Relaxed surfaces of Mn3Al3Ge (P4/nmm)

Miller indices refer to the conventional cell with roughly a = 4.0 Å, c = 12.9 Å. A slab's termination, or an adsorbate's site, needn't be the most stable one. Unless it was free, the lattice is the bulk crystal's, which may come from another functional.

A (001) slab (12 Al, 4 Ge and 12 Mn atoms), relaxed in r2SCAN:
28
Lattice="3.9358 0 0 0 3.9358 0 0 0 38.1547" pbc="T T F"
Ge 0 1.968 7.024
Al 1.968 0 7.074
Mn 0 0 8.897
Mn 1.968 1.968 8.897
Al 1.968 0 10.712
Al 0 1.968 10.723
Mn 0 0 12.523
Mn 1.968 1.968 12.523
Al 1.968 0 14.304
Al 0 1.968 14.316
Mn 0 0 16.083
Mn 1.968 1.968 16.083
Ge 1.968 0 17.774
Al 0 1.968 17.872
Al 1.968 0 20.283
Ge 0 1.968 20.381
Mn 0 0 22.072
Mn 1.968 1.968 22.072
Al 1.968 0 23.839
Al 0 1.968 23.851
Mn 0 0 25.632
Mn 1.968 1.968 25.632
Al 1.968 0 27.432
Al 0 1.968 27.442
Mn 0 0 29.258
Mn 1.968 1.968 29.258
Ge 1.968 0 31.131
Al 0 1.968 31.081
